Relaxed surfaces of BiAg2Ni2As3O12 (I41/acd)

Miller indices refer to the conventional cell with roughly a = 12.3 Å, c = 12.5 Å. A slab's termination, or an adsorbate's site, needn't be the most stable one. Unless it was free, the lattice is the bulk crystal's, which may come from another functional.

A (100) slab (16 Ag, 24 As, 8 Bi, 16 Ni and 96 O atoms, net moment 31.4 μB), relaxed in r2SCAN+U with the first 60 atoms held:
160
Lattice="12.4388 0 0 0 12.5756 0 0 0 26.5701" pbc="T T F"
O 1.937 0.474 11.384
O 10.502 5.814 11.384
O 4.282 6.762 11.384
O 8.157 12.101 11.384
O 11.782 1.944 11.502
O 0.656 4.344 11.502
O 6.876 8.232 11.502
O 5.563 10.632 11.502
Ni 0 0 11.948
Ni 6.219 0 11.948
As 3.11 1.572 11.948
Bi 9.329 1.572 11.948
Bi 3.11 4.716 11.948
As 9.329 4.716 11.948
Ni 0 6.288 11.948
Ni 6.219 6.288 11.948
As 3.11 7.86 11.948
Bi 9.329 7.86 11.948
Bi 3.11 11.004 11.948
As 9.329 11.004 11.948
O 6.876 1.944 12.394
O 5.563 4.344 12.394
O 11.782 8.232 12.394
O 0.656 10.632 12.394
O 4.282 0.474 12.512
O 8.157 5.814 12.512
O 1.937 6.762 12.512
O 10.502 12.101 12.512
O 2.546 2.67 13.121
O 9.893 3.618 13.121
O 3.673 8.958 13.121
O 8.765 9.906 13.121
As 6.219 3.144 13.449
As 0 9.432 13.449
Ag 0 3.144 13.608
Ag 6.219 9.432 13.608
O 0.618 0.621 13.843
O 11.821 5.667 13.843
O 5.602 6.908 13.843
O 6.837 11.955 13.843
O 8.883 1.2 14.401
O 5.004 2.523 14.44
O 7.435 3.765 14.44
O 3.556 5.088 14.401
O 9.775 7.488 14.401
O 1.215 8.811 14.44
O 11.224 10.052 14.44
O 2.664 11.376 14.401
As 1.608 0 15.058
Ag 4.77 0 15.058
As 7.828 0 15.058
Ag 10.989 0 15.058
Ni 3.11 3.144 15.058
Ni 9.329 3.144 15.058
Ag 1.45 6.288 15.058
As 4.611 6.288 15.058
Ag 7.669 6.288 15.058
As 10.83 6.288 15.058
Ni 3.11 9.432 15.058
Ni 9.329 9.432 15.058
As 6.219 3.144 7.116
As 0 9.432 7.116
Ag 0 3.144 7.374
Ag 6.219 9.432 7.374
O 11.562 0.96 7.562
O 0.876 5.328 7.562
O 7.096 7.248 7.562
O 5.343 11.616 7.562
O 7.505 2.821 8.154
O 4.934 3.467 8.154
O 11.153 9.108 8.154
O 1.285 9.755 8.154
O 3.412 1.003 8.283
O 9.027 5.285 8.283
O 2.808 7.291 8.283
O 9.631 11.573 8.283
Ag 1.327 0.017 8.707
Ag 4.892 6.305 8.707
Ag 11.112 6.27 8.707
Ag 7.547 12.558 8.707
As 10.703 0.225 8.801
As 1.735 6.063 8.801
As 7.955 6.513 8.801
As 4.484 12.351 8.801
Ni 3.128 2.906 8.945
Ni 9.311 3.382 8.945
Ni 3.092 9.194 8.945
Ni 9.347 9.67 8.945
O 9.635 1.398 9.526
O 1.205 2.497 9.469
O 11.233 3.791 9.469
O 2.804 4.89 9.526
O 9.024 7.686 9.526
O 5.014 8.785 9.469
O 7.425 10.079 9.469
O 3.415 11.177 9.526
O 5.587 0.435 9.933
O 6.852 5.853 9.933
O 0.632 6.723 9.933
O 11.807 12.141 9.933
Ag 6.219 3.144 10.264
Ag 0 9.432 10.264
As 0 3.144 10.456
As 6.219 9.432 10.456
O 3.75 2.641 10.801
O 8.689 3.647 10.801
O 2.47 8.929 10.801
O 9.969 9.935 10.801
O 11.255 2.531 15.553
O 1.184 3.757 15.553
O 7.403 8.819 15.553
O 5.036 10.044 15.553
O 2.696 1.166 15.702
O 9.743 5.122 15.702
O 3.523 7.454 15.702
O 8.915 11.409 15.702
O 6.794 0.71 16.167
O 5.645 5.578 16.167
O 11.865 6.998 16.167
O 0.574 11.865 16.167
As 0 3.144 16.644
As 6.219 9.432 16.644
Ag 6.219 3.144 16.817
Ag 0 9.432 16.817
O 8.84 2.708 16.998
O 3.599 3.58 16.998
O 9.819 8.996 16.998
O 2.62 9.867 16.998
O 0.649 1.915 17.606
O 11.79 4.373 17.606
O 5.571 8.203 17.606
O 6.868 10.661 17.606
Ni 12.42 0.006 17.93
O 10.475 0.61 17.889
O 1.964 5.678 17.889
Ni 0.019 6.282 17.93
Ni 6.239 6.294 17.93
O 8.183 6.898 17.889
O 4.256 11.966 17.889
Ni 6.2 12.57 17.93
Bi 3.229 1.669 18.215
O 5.363 1.756 18.156
O 7.076 4.532 18.156
Bi 9.21 4.618 18.215
O 0.857 8.044 18.156
Bi 2.99 7.957 18.215
O 11.582 10.819 18.156
Bi 9.449 10.906 18.215
As 9.177 1.608 18.319
As 3.261 4.68 18.319
As 9.481 7.896 18.319
As 2.958 10.967 18.319
O 7.975 0.498 18.702
O 4.464 5.79 18.702
O 10.683 6.786 18.702
O 1.756 12.078 18.702
O 9.477 2.739 19.515
O 2.961 3.549 19.515
O 9.181 9.027 19.515
O 3.258 9.836 19.515

A (110) slab (16 Ag, 24 As, 8 Bi, 16 Ni and 96 O atoms, net moment 28.3 μB), relaxed in r2SCAN+U:
160
Lattice="10.812 0 0 -3.4985 10.2303 0 0 0 32.0511" pbc="T T F"
O 4.858 5.542 7.532
O 7.794 4.159 7.633
Ni 7.33 2.276 7.734
O 9.192 1.86 7.811
O 2.763 8.228 7.774
O 0.709 0.482 7.867
Ni 0.74 8.062 7.908
O 0.989 9.961 8.041
As 9.894 0.313 8.248
O -1.22 8.204 8.153
As 2.765 9.94 8.181
O 3.207 2.247 8.314
Ag -1.09 4.067 8.398
Ag 3.072 5.953 8.431
O 6.938 7.491 8.638
O 5.929 2.749 8.911
Bi 6.368 5.242 8.946
O 0.959 3.771 9.021
O 0.89 6.534 9.061
Bi 2.511 0.278 9.169
As -2.332 7.615 9.308
As 4.329 2.676 9.473
O -1.938 6.028 9.795
O 9.6 0.132 9.936
O 4.063 4.285 9.941
O 3.094 10.009 9.911
Ag 4.515 8.268 10.313
Ag 8.135 1.843 10.514
O -2.302 8.815 10.531
As 0.783 3.227 10.6
O 4.198 1.461 10.671
As 1.096 7.002 10.69
O 1.144 1.547 10.766
O -0.866 3.488 10.887
O 2.728 6.665 10.916
O 0.709 8.642 10.882
O 7.297 3.917 11.537
O 5.393 6.381 11.483
Ni 8.993 5.111 11.626
Ni -3.485 10.215 11.591
Ni 1.891 10.207 11.581
Ni 3.751 5.133 11.716
O 1.813 3.945 11.792
O 0.088 6.165 11.808
O 6.098 8.793 12.425
O 6.615 1.466 12.46
O 8.003 6.684 12.504
O 4.73 3.595 12.633
O 3.074 8.82 12.644
O 9.663 1.386 12.654
Ag 2.784 1.874 12.726
As 6.37 3.158 12.73
As 6.372 7.104 12.668
Ag -0.894 8.37 12.681
O 4.263 0.048 13.369
O -2.354 10.209 13.362
O -1.255 4.17 13.462
O 3.176 6.036 13.494
Bi 0.952 5.092 13.836
Bi 4.621 10.21 13.818
As 9.925 2.556 13.863
As 2.796 7.657 13.855
O 5.936 6.656 14.246
O 1.149 7.491 14.248
O 0.753 2.722 14.288
O 6.817 3.574 14.315
Ag 8.115 5.792 14.848
As 4.524 0.607 14.943
Ag 4.619 4.429 14.891
As -2.612 9.61 14.925
O -1.696 8.193 15.043
O 8.946 1.908 15.093
O 3.615 2.019 15.109
O 3.787 8.302 15.08
O 6.524 9.344 15.231
O 6.203 0.856 15.267
O 2.325 4.567 15.907
O -0.414 5.623 15.898
Ni 1.828 2.545 16.045
Ni 7.247 2.543 16.045
Ni 0.079 7.66 16.006
Ni 5.498 7.658 16.006
O 0.576 9.682 16.144
O 1.335 0.508 16.153
O 8.274 4.229 16.82
O 4.454 5.971 16.784
O 1.866 7.135 16.942
O 0.053 3.078 17.008
O 5.536 3.186 16.971
O 7.197 7.023 16.958
As -0.862 4.495 17.126
As 2.774 5.723 17.108
Ag 9.865 0.676 17.203
Ag 2.87 9.544 17.16
O 5.068 8.689 17.736
O 7.685 1.541 17.806
O 2.899 2.376 17.803
O -0.996 7.837 17.763
As 4.546 2.542 18.197
Bi 6.37 5.095 18.233
As 8.175 7.671 18.188
Bi -0.797 10.207 18.215
O 4.926 0.921 18.557
O -3.004 9.286 18.589
O -0.605 5.094 18.689
O 2.513 5.163 18.682
Ag 1.035 6.989 19.325
As 4.621 8.273 19.321
As 8.121 1.989 19.383
Ag 0.855 3.254 19.37
O 4.824 3.705 19.407
O 7.913 6.501 19.397
O 2.981 8.71 19.419
O 9.752 1.569 19.547
O 7.848 3.678 19.626
O 4.866 6.581 19.592
O 1.837 1.05 20.243
Ni 5.5 0.017 20.335
O 0.064 9.06 20.259
Ni 7.244 10.226 20.425
Ni -1.735 5.1 20.46
Ni 3.64 5.092 20.47
O 5.548 9.032 20.514
O 7.143 1.266 20.568
O 4.477 1.55 21.135
O 2.458 3.527 21.169
O -2.615 8.604 21.164
O -0.606 6.663 21.285
As 2.845 1.886 21.361
O 2.449 6.576 21.381
O -0.553 3.7 21.52
Ag 6.386 6.958 21.537
As -0.966 8.342 21.451
Ag 6.265 3.153 21.738
O 4.844 4.894 22.14
O 7.85 5.247 22.115
O 2.314 9.4 22.11
O -0.189 0.913 22.256
As 2.58 7.791 22.579
As -0.583 2.5 22.743
Bi 0.762 5.393 22.882
O 2.639 1.419 22.99
O -0.79 8.886 23.03
Bi 8.117 0.127 23.106
O 4.18 7.864 23.14
O 8.687 2.376 23.413
Ag 4.821 0.838 23.62
O 1.458 7.362 23.738
Ag -2.839 9.183 23.653
As 8.144 5.428 23.803
O 0.529 3.088 23.898
As 4.514 4.825 23.87
O 2.738 4.846 24.01
Ni 2.489 2.947 24.143
O -1.04 5.597 24.184
O 7.442 6.975 24.24
O 4.512 3.112 24.277
Ni 5.581 7.392 24.318
O 6.045 9.274 24.419
O 6.607 0.427 24.519

A (101) slab (16 Ag, 24 As, 8 Bi, 16 Ni and 96 O atoms, net moment 32 μB), relaxed in r2SCAN+U with the first 102 atoms held:
160
Lattice="10.812 0 0 3.6567 10.1748 0 0 0 33.9847" pbc="T T F"
O 4.661 0.91 11.486
O 7.809 4.006 11.627
O 7.653 1.035 11.652
O 4.594 3.986 11.662
Ag 0.715 0.503 11.782
O 9.724 6.035 11.801
O 6.393 8.986 11.795
Bi 11.607 4.361 11.857
As 8.041 5.655 11.895
As 8.03 9.448 11.857
O 2.247 2.383 12.435
O 10.067 2.589 12.462
O 11.106 8.565 12.535
O 4.83 6.654 12.585
Ag 6.121 2.532 12.962
As 4.362 5.034 12.962
Ag 13.356 7.62 12.962
As 11.596 10.121 12.962
O 2.679 5.141 13.34
O 13.226 10.056 13.39
O 7.572 6.128 13.489
O 8.39 9.013 13.463
As 2.534 1.782 14.03
O 1.606 0.327 14.123
As 9.779 3.075 14.068
O 10.768 4.46 14.129
Ag 9.859 6.933 14.143
Bi 6.201 8.163 14.068
O 7.012 0.584 14.273
O 4.164 1.442 14.298
O 5.27 4.461 14.263
O 8.142 3.357 14.439
O 4.013 8.057 15.106
O 10.139 1.895 15.241
O 2.044 2.923 15.171
Ni 7.076 4.976 15.173
Ni 12.482 4.976 15.173
O 12.109 7.029 15.176
Ni 8.904 10.064 15.173
Ni 14.31 10.064 15.173
O 6.01 6.595 15.908
O 9.988 8.51 16.049
O 8.882 5.491 16.084
O 7.14 9.368 16.074
Ag 4.293 3.019 16.204
O 3.384 5.493 16.217
O 12.546 9.625 16.223
Bi 7.951 1.79 16.279
As 4.373 6.877 16.279
As 11.618 8.17 16.317
O 5.762 0.939 16.884
O 6.58 3.825 16.857
O 11.473 4.811 17.007
O 4.583 10.071 16.957
Ag 11.608 2.333 17.384
As 9.79 4.918 17.384
Ag 8.031 7.42 17.384
As 6.213 10.006 17.384
O 3.046 1.387 17.812
O 9.322 3.299 17.761
O 4.085 7.363 17.884
O 11.905 7.57 17.911
As 6.122 0.504 18.49
O 4.429 3.917 18.545
As 6.111 4.298 18.452
Bi 2.545 5.591 18.49
O 7.759 0.966 18.551
Ag 13.437 9.449 18.564
O 6.343 5.946 18.72
O 9.558 5.967 18.685
O 6.499 8.917 18.695
O 9.491 9.042 18.861
O 1.705 3.567 19.528
O 10.631 1.359 19.598
Ni 3.419 2.405 19.595
Ni 8.825 2.405 19.595
O 7.019 3.451 19.592
Ni 5.248 7.492 19.595
Ni 10.654 7.492 19.595
O 5.134 1.242 19.662
O 11.816 5.941 20.329
O 3.996 6.067 20.495
O 4.152 9.038 20.471
O 11.749 9.017 20.505
O 2.41 0.892 20.645
O 9.891 3.843 20.639
Ag 7.871 5.535 20.626
As 0.727 0.512 20.739
As 11.528 4.305 20.701
Bi 7.951 9.393 20.701
O 9.402 7.414 21.279
O 6.411 7.621 21.306
O 8.329 1.51 21.429
O 3.793 3.422 21.378
Ag 6.042 2.477 21.806
As 4.283 4.978 21.806
Ag 13.276 7.564 21.806
As 11.517 10.066 21.806
O 5.913 4.913 22.233
O 9.835 10.173 22.183
O 11.071 0.985 22.333
O 11.889 3.87 22.306
O 1.849 0.396 7.244
O 10.575 4.131 7.392
Ag 11.513 2.233 7.545
Bi 4.245 7.529 7.639
O 2.456 6.162 7.891
O 13.752 9.084 8.016
O 8.058 10.12 8.407
O 8.044 4.634 8.545
As 2.708 0.041 8.619
As 9.729 4.736 8.685
Ag 7.947 7.243 8.651
O 10.076 6.39 8.987
O 5.884 8.524 8.97
As 2.679 5.662 9.483
O 9.532 1.056 9.581
O 4.324 6.337 9.551
O 11.555 9.026 9.635
As 13.188 9.553 9.572
Bi 6.174 0.542 9.683
Ag 6.319 3.747 9.745
O 2.544 4.02 9.819
O 2.364 1.079 9.9
O 10.219 3.79 10.082
Ni 10.694 7.46 10.639
O 12.47 6.353 10.664
O 3.404 8.827 10.7
O 9.05 8.769 10.674
Ni 3.481 2.498 10.831
O 7.107 6.508 10.794
Ni 5.359 7.558 10.786
Ni 8.914 2.478 10.852
As 9.688 6.837 22.941
Ag 2.574 1.776 22.988
Bi 9.481 2.957 22.95
O 3.364 5.721 23.006
As 6.11 8.089 22.997
O 7.143 9.504 22.983
O 8.791 5.385 23.123
O 12.426 9.416 23.066
O 11.321 6.479 23.345
O 4.542 8.576 23.369
Ni 1.797 4.951 23.753
Ni 14.145 10.013 23.777
O 4.601 1.795 23.971
O 7.551 2.983 24.043
Ni 6.72 4.972 24.025
O 9.308 8.054 24.037
Ni 8.912 10.064 23.978
O 6.601 6.947 24.08
O 9.505 1.378 24.59
O 2.582 3.401 24.609
O 6.928 0.364 25.021
O 5.17 4.369 25.034
Ag 11.443 8.384 25.029
As 4.206 3.017 25.187
As 7.882 1.739 25.307
O 4.102 2.28 26.647
O 7.993 2.35 26.786

A (001) slab (16 Ag, 24 As, 8 Bi, 16 Ni and 96 O atoms, net moment 30.5 μB), relaxed in r2SCAN+U with the first 60 atoms held:
160
Lattice="12.4388 0 0 0 12.4388 0 0 0 27.0356" pbc="T T F"
O 3.727 1.215 11.697
O 8.712 5.004 11.697
O 2.492 7.435 11.697
O 9.947 11.224 11.697
O 7.392 2.546 11.844
O 5.047 3.673 11.844
O 11.266 8.765 11.844
O 1.173 9.893 11.844
Ag 1.66 0 12.318
As 4.718 0 12.318
Ag 7.879 0 12.318
As 10.938 0 12.318
Ni 3.11 3.11 12.318
Ni 9.329 3.11 12.318
As 1.501 6.219 12.318
Ag 4.56 6.219 12.318
As 7.721 6.219 12.318
Ag 10.779 6.219 12.318
Ni 3.11 9.329 12.318
Ni 9.329 9.329 12.318
O 1.173 2.546 12.792
O 11.266 3.673 12.792
O 5.047 8.765 12.792
O 7.392 9.893 12.792
O 9.947 1.215 12.938
O 2.492 5.004 12.938
O 8.712 7.435 12.938
O 3.727 11.224 12.938
O 5.774 0.656 13.518
O 6.665 5.563 13.518
O 0.446 6.876 13.518
O 11.993 11.782 13.518
As 0 3.11 13.89
Bi 6.219 3.11 13.89
Bi 0 9.329 13.89
As 6.219 9.329 13.89
O 3.766 2.664 14.262
O 8.673 3.556 14.262
O 2.453 8.883 14.262
O 9.986 9.775 14.262
O 1.894 0.618 14.841
O 10.544 5.602 14.841
O 4.325 6.837 14.841
O 8.114 11.821 14.841
O 11.875 1.937 14.987
O 0.564 4.282 14.987
O 6.783 8.157 14.987
O 5.656 10.502 14.987
Ni 0 0 15.462
Ni 6.219 0 15.462
Ag 9.329 1.45 15.462
As 3.11 1.608 15.462
As 9.329 4.611 15.462
Ag 3.11 4.77 15.462
Ni 0 6.219 15.462
Ni 6.219 6.219 15.462
Ag 9.329 7.669 15.462
As 3.11 7.828 15.462
As 9.329 10.83 15.462
Ag 3.11 10.989 15.462
O 6.134 0.808 7.358
O 12.353 11.631 7.358
Bi 6.139 2.784 7.517
Bi 12.358 9.655 7.517
As 12.038 2.69 7.641
As 5.818 9.749 7.641
O 3.767 3.459 8.032
O 9.986 8.979 8.032
O 10.642 1.46 8.143
O 8.349 2.895 8.101
O 2.129 9.543 8.101
O 4.423 10.979 8.143
O 1.801 5.494 8.511
O 8.021 6.945 8.511
O 11.745 4.107 8.682
O 5.525 8.332 8.682
O 0.66 1.838 8.761
O 6.88 10.6 8.761
Ni 6.385 0.091 9.149
As 9.271 1.87 9.085
As 3.084 4.564 9.119
As 9.304 7.875 9.119
As 3.051 10.569 9.085
Ni 0.165 12.348 9.149
Ag 3.262 1.44 9.159
Ag 9.227 4.856 9.154
Ag 3.008 7.583 9.154
Ag 9.481 10.998 9.159
Ni 0.003 6.051 9.295
Ni 6.223 6.388 9.295
O 8.39 0.51 9.539
O 2.171 11.929 9.539
O 5.803 2.053 9.625
O 4.271 5.7 9.602
O 10.491 6.739 9.602
O 12.022 10.386 9.625
O 6.741 4.468 9.687
O 0.522 7.97 9.687
O 9.927 2.714 10.407
O 2.454 3.598 10.411
O 8.673 8.841 10.411
O 3.708 9.724 10.407
Bi 0.052 3.058 10.72
Bi 6.271 9.381 10.72
As 6.272 3.254 10.751
As 0.052 9.185 10.751
O 11.98 0.61 11.076
O 5.761 11.829 11.076
O 0.418 5.516 11.165
O 6.638 6.923 11.165
O 6.787 1.955 15.926
O 0.568 10.483 15.926
O 5.651 4.287 15.959
O 8.167 5.71 16.041
O 1.948 6.729 16.041
O 11.87 8.152 15.959
O 4.332 0.605 16.092
O 10.552 11.834 16.092
O 2.499 2.717 16.586
O 9.937 3.513 16.601
O 3.718 8.926 16.601
O 8.719 9.721 16.586
As 6.241 3.117 17.115
As 0.022 9.321 17.115
Bi 0.069 3.202 17.315
O 11.863 5.446 17.329
O 5.644 6.993 17.329
Bi 6.288 9.237 17.315
O 0.324 0.58 17.483
O 6.544 11.859 17.483
Ag 10.73 0.576 17.924
Ag 4.511 11.863 17.924
O 8.767 1.143 18.148
O 5.049 2.464 18.085
O 7.451 3.761 18.069
O 1.232 8.678 18.069
O 11.268 9.975 18.085
O 2.547 11.296 18.148
Ni 3.213 3.065 18.435
Ni 9.274 3.162 18.448
O 3.761 5.112 18.412
O 9.98 7.327 18.412
Ni 3.054 9.277 18.448
Ni 9.432 9.374 18.435
As 11.063 6.022 18.738
As 4.844 6.416 18.738
O 11.014 2.314 18.847
O 1.465 3.9 18.811
O 7.684 8.539 18.811
O 4.795 10.125 18.847
As 1.448 0.061 18.937
As 7.667 12.378 18.937
O 2.609 1.294 19
Ag 1.826 5.926 18.988
Ag 8.046 6.513 18.988
O 8.829 11.145 19
O 9.88 4.904 19.253
O 3.661 7.535 19.253
O 6.101 6.043 19.782
O 12.321 6.396 19.782
